Relaxed structures from a DFT study of C on Si's site next to Mg on Si's site in Si3N4 (P63/m)

They can include metastable forms, forms that only their symmetry keeps from distorting, and reference structures, such as a clean host or a free molecule. Many lattices were held, and may come from another functional. Learned potentials proposed many of the starting structures, and made any amorphous part.

A supercell with the defect (1 C, 1 Mg, 48 N and 34 Si atoms), relaxed in r2SCAN:
84
Lattice="3.8027 -6.5865 -5.8122 3.8027 6.5865 -5.8122 7.6055 0 5.8122" pbc="T T T"
N 9.744 -0.25 -9.566
N 6.214 -1.95 -9.436
N 6.602 2.215 -9.386
Si 9.971 -1.185 -8.059
N 8.59 -2.185 -7.964
Si 5.386 -1.515 -7.975
N 9.013 1.907 -7.982
Si 7.433 2.594 -7.916
N 10.022 -0.243 -6.593
Si 7.781 -2.69 -6.524
N 6.215 -1.96 -6.514
Si 5.144 1.134 -6.528
Si 9.867 1.478 -6.539
N 6.586 2.057 -6.543
N 7.832 4.239 -5.763
Si 7.445 2.605 -5.175
N 8.604 -2.195 -5.084
N 11.388 -2.188 -5.101
Si 12.977 -1.513 -5.084
Si 10.005 -1.168 -5.109
N 5.224 0.208 -5.072
N 12.85 0.217 -5.07
N 8.999 1.86 -5.093
N 5.172 -4.436 -5.021
Si 3.561 -3.839 -5.041
N 3.791 -2.142 -4.977
Si 5.39 -1.507 -5.049
N 4.818 4.614 -5.049
C 5.556 5.806 -5.009
Si 5.995 -5.05 -3.651
N 2.459 -0.089 -3.728
Si 5.168 1.192 -3.656
N 6.602 2.229 -3.694
N 11.397 2.166 -3.66
N 9.976 4.58 -3.692
N 7.602 -4.432 -3.636
N 10.401 -4.417 -3.635
Si 7.827 -2.709 -3.619
N 6.234 -1.975 -3.593
N 9.997 -0.24 -3.645
Si 12.79 1.169 -3.614
Si 9.825 1.479 -3.632
N 3.823 2.269 -3.647
Si 3.999 3.963 -3.612
N 7.586 4.412 -2.319
Si 11.215 -3.926 -2.167
N 8.693 -2.248 -2.203
N 11.421 -2.211 -2.155
Si 10.044 -1.17 -2.188
N 5.19 0.226 -2.192
N 12.782 0.202 -2.176
N 8.983 1.972 -2.19
Si 7.404 2.683 -2.222
N 12.311 4.336 -2.189
Si 9.196 5.066 -2.214
Si 5.529 -1.476 -2.108
Mg 2.422 -1.073 -2.028
N 4.008 -2.306 -1.536
N 9.982 -0.207 -0.756
N 6.578 2.202 -0.757
Si 11.594 3.946 -0.758
Si 9.017 -5.436 -0.718
N 7.634 -4.398 -0.731
N 10.408 -4.4 -0.697
Si 7.926 -2.688 -0.714
N 6.474 -1.799 -0.734
Si 5.176 1.177 -0.73
Si 9.81 1.525 -0.714
N 3.771 2.175 -0.716
N 11.404 2.211 -0.652
N 9.986 4.615 -0.726
Si 2.152 1.562 -0.626
N 2.048 -0.133 -0.305
Si 5.476 -1.501 0.632
N 5.202 0.206 0.712
N 8.977 2.033 0.716
Si 7.392 2.685 0.713
N 8.687 -2.221 0.756
Si 10.013 -1.087 0.766
Si 7.805 -2.694 2.188
Si 5.205 1.144 2.172
Si 9.831 1.547 2.168
N 5.226 0.205 3.627
N 8.997 1.959 3.668

A supercell with the defect (1 C, 1 Mg, 48 N and 34 Si atoms), relaxed in HSE06:
84
Lattice="3.8027 -6.5865 -5.8122 3.8027 6.5865 -5.8122 7.6055 0 5.8122" pbc="T T T"
N 9.738 -0.251 -9.568
N 6.212 -1.95 -9.437
N 6.602 2.217 -9.385
Si 9.97 -1.185 -8.06
N 8.59 -2.186 -7.964
Si 5.386 -1.516 -7.975
N 9.013 1.907 -7.982
Si 7.434 2.595 -7.914
N 10.022 -0.243 -6.595
Si 7.781 -2.694 -6.523
N 6.215 -1.962 -6.515
Si 5.142 1.134 -6.527
Si 9.868 1.478 -6.539
N 6.584 2.059 -6.543
N 7.847 4.229 -5.784
Si 7.448 2.606 -5.178
N 8.603 -2.196 -5.084
N 11.386 -2.188 -5.103
Si 12.975 -1.513 -5.084
Si 10.004 -1.168 -5.11
N 5.224 0.207 -5.071
N 12.849 0.217 -5.069
N 9.001 1.858 -5.092
N 5.169 -4.436 -5.02
Si 3.558 -3.837 -5.041
N 3.791 -2.141 -4.977
Si 5.389 -1.509 -5.05
N 4.815 4.622 -5.048
C 5.551 5.809 -5.005
Si 5.993 -5.051 -3.651
N 2.461 -0.087 -3.729
Si 5.168 1.192 -3.656
N 6.603 2.229 -3.696
N 11.397 2.166 -3.659
N 9.976 4.579 -3.695
N 7.6 -4.435 -3.637
N 10.4 -4.416 -3.636
Si 7.827 -2.712 -3.619
N 6.233 -1.977 -3.594
N 9.997 -0.239 -3.646
Si 12.79 1.169 -3.613
Si 9.826 1.479 -3.631
N 3.824 2.271 -3.647
Si 3.998 3.965 -3.613
N 7.585 4.412 -2.321
Si 11.213 -3.926 -2.168
N 8.695 -2.249 -2.204
N 11.421 -2.211 -2.156
Si 10.045 -1.169 -2.189
N 5.192 0.224 -2.191
N 12.783 0.202 -2.175
N 8.983 1.973 -2.189
Si 7.403 2.684 -2.224
N 12.306 4.339 -2.188
Si 9.195 5.065 -2.216
Si 5.531 -1.479 -2.107
Mg 2.423 -1.074 -2.027
N 4.015 -2.31 -1.52
N 9.985 -0.205 -0.757
N 6.577 2.202 -0.759
Si 11.592 3.948 -0.757
Si 9.016 -5.437 -0.718
N 7.635 -4.399 -0.731
N 10.406 -4.4 -0.698
Si 7.931 -2.69 -0.714
N 6.48 -1.798 -0.737
Si 5.177 1.175 -0.73
Si 9.81 1.527 -0.713
N 3.77 2.172 -0.715
N 9.984 4.616 -0.726
Si 2.15 1.562 -0.623
N 11.403 2.213 -0.647
N 2.046 -0.132 -0.297
Si 5.479 -1.504 0.627
N 5.205 0.204 0.712
N 8.975 2.033 0.717
Si 7.39 2.685 0.712
N 8.688 -2.22 0.757
Si 10.015 -1.084 0.764
Si 7.805 -2.695 2.188
Si 5.205 1.142 2.171
Si 9.832 1.549 2.168
N 5.226 0.204 3.628
N 8.996 1.958 3.669

A supercell with the defect (1 C, 1 Mg, 48 N and 34 Si atoms), relaxed in PBEsol:
84
Lattice="3.8027 -6.5865 -5.8122 3.8027 6.5865 -5.8122 7.6055 0 5.8122" pbc="T T T"
N 9.748 -0.243 -9.57
N 6.225 -1.959 -9.437
N 6.587 2.212 -9.387
Si 9.983 -1.17 -8.06
N 8.606 -2.183 -7.963
Si 5.395 -1.531 -7.975
N 9 1.919 -7.985
Si 7.414 2.606 -7.917
N 10.027 -0.228 -6.594
Si 7.797 -2.697 -6.524
N 6.225 -1.973 -6.515
Si 5.134 1.12 -6.528
Si 9.857 1.495 -6.539
N 6.571 2.058 -6.543
N 7.818 4.245 -5.78
Si 7.427 2.616 -5.172
N 8.616 -2.194 -5.084
N 11.387 -2.186 -5.104
Si 12.984 -1.528 -5.084
Si 10.011 -1.154 -5.111
N 5.226 0.192 -5.072
N 12.847 0.204 -5.07
N 8.986 1.872 -5.091
N 5.162 -4.421 -5.023
Si 3.54 -3.836 -5.043
N 3.79 -2.14 -4.97
Si 5.397 -1.526 -5.049
N 4.841 4.614 -5.049
C 5.571 5.809 -5.008
Si 5.988 -5.041 -3.653
N 2.471 -0.072 -3.728
Si 5.156 1.178 -3.657
N 6.584 2.229 -3.692
N 11.397 2.168 -3.661
N 9.986 4.567 -3.691
N 7.6 -4.436 -3.637
N 10.388 -4.42 -3.636
Si 7.84 -2.714 -3.618
N 6.24 -1.989 -3.591
N 9.999 -0.226 -3.646
Si 12.782 1.157 -3.614
Si 9.818 1.495 -3.63
N 3.823 2.271 -3.647
Si 4.019 3.963 -3.615
N 7.589 4.412 -2.324
Si 11.198 -3.925 -2.168
N 8.707 -2.248 -2.204
N 11.422 -2.211 -2.154
Si 10.053 -1.158 -2.19
N 5.182 0.21 -2.192
N 12.776 0.188 -2.177
N 8.975 1.985 -2.188
Si 7.388 2.685 -2.222
N 12.34 4.339 -2.19
Si 9.206 5.051 -2.212
Si 5.527 -1.495 -2.106
Mg 2.441 -1.05 -2.032
N 3.998 -2.301 -1.513
N 9.988 -0.193 -0.758
N 6.564 2.198 -0.757
Si 11.619 3.946 -0.753
Si 9.005 -5.449 -0.718
N 7.631 -4.398 -0.732
N 10.392 -4.403 -0.699
Si 7.941 -2.692 -0.714
N 6.48 -1.808 -0.731
Si 5.168 1.161 -0.729
Si 9.806 1.541 -0.713
N 3.772 2.171 -0.72
N 10.002 4.606 -0.725
Si 2.147 1.573 -0.627
N 11.406 2.214 -0.646
N 2.053 -0.124 -0.305
Si 5.472 -1.518 0.634
N 5.195 0.191 0.714
N 8.969 2.049 0.716
Si 7.376 2.688 0.712
N 8.704 -2.222 0.756
Si 10.022 -1.072 0.763
Si 7.822 -2.695 2.188
Si 5.196 1.131 2.172
Si 9.825 1.567 2.167
N 5.221 0.192 3.628
N 8.989 1.968 3.667

A supercell with the defect (1 C, 1 Mg, 48 N and 34 Si atoms), relaxed in RPBE:
84
Lattice="3.8027 -6.5865 -5.8122 3.8027 6.5865 -5.8122 7.6055 0 5.8122" pbc="T T T"
N 9.748 -0.242 -9.569
N 6.226 -1.955 -9.438
N 6.591 2.209 -9.387
Si 9.981 -1.173 -8.062
N 8.603 -2.181 -7.964
Si 5.395 -1.528 -7.976
N 9.001 1.912 -7.985
Si 7.418 2.6 -7.917
N 10.026 -0.232 -6.595
Si 7.795 -2.695 -6.524
N 6.226 -1.966 -6.515
Si 5.135 1.121 -6.528
Si 9.857 1.49 -6.539
N 6.575 2.052 -6.542
N 7.811 4.253 -5.764
Si 7.428 2.613 -5.172
N 8.613 -2.192 -5.084
N 11.387 -2.187 -5.105
Si 12.985 -1.526 -5.085
Si 10.01 -1.156 -5.111
N 5.229 0.194 -5.071
N 12.852 0.205 -5.07
N 8.985 1.866 -5.091
N 4.839 4.607 -5.051
N 5.165 -4.416 -5.022
Si 3.543 -3.835 -5.041
N 3.79 -2.138 -4.966
Si 5.397 -1.523 -5.048
C 5.562 5.811 -5.011
Si 5.99 -5.042 -3.654
N 2.462 -0.077 -3.725
Si 5.157 1.179 -3.656
N 6.586 2.227 -3.692
N 11.396 2.167 -3.66
N 9.989 4.573 -3.69
N 7.601 -4.435 -3.635
N 10.393 -4.424 -3.636
Si 7.839 -2.713 -3.618
N 6.244 -1.982 -3.591
N 9.995 -0.229 -3.646
Si 12.784 1.158 -3.614
Si 9.818 1.492 -3.63
N 3.821 2.269 -3.647
Si 4.016 3.962 -3.615
N 7.589 4.413 -2.331
Si 11.201 -3.927 -2.168
N 8.706 -2.249 -2.203
N 11.422 -2.212 -2.154
Si 10.051 -1.16 -2.189
N 5.177 0.211 -2.192
N 12.779 0.189 -2.177
N 8.973 1.979 -2.189
Si 7.39 2.684 -2.223
N 12.343 4.341 -2.189
Si 9.207 5.054 -2.212
Si 5.532 -1.49 -2.105
Mg 2.446 -1.052 -2.03
N 4.003 -2.304 -1.526
N 9.981 -0.196 -0.757
N 6.567 2.195 -0.758
Si 11.617 3.945 -0.757
Si 9.007 -5.447 -0.717
N 7.63 -4.397 -0.731
N 10.398 -4.406 -0.698
Si 7.94 -2.69 -0.712
N 6.487 -1.792 -0.729
Si 5.168 1.163 -0.729
Si 9.805 1.537 -0.714
N 3.77 2.171 -0.72
N 10.001 4.608 -0.726
Si 2.145 1.574 -0.627
N 11.405 2.212 -0.648
N 2.038 -0.123 -0.312
Si 5.475 -1.513 0.635
N 5.193 0.194 0.715
N 8.968 2.043 0.715
Si 7.378 2.685 0.711
N 8.703 -2.222 0.758
Si 10.019 -1.073 0.765
Si 7.822 -2.694 2.191
Si 5.198 1.132 2.173
Si 9.824 1.562 2.167
N 5.226 0.194 3.629
N 8.988 1.964 3.666
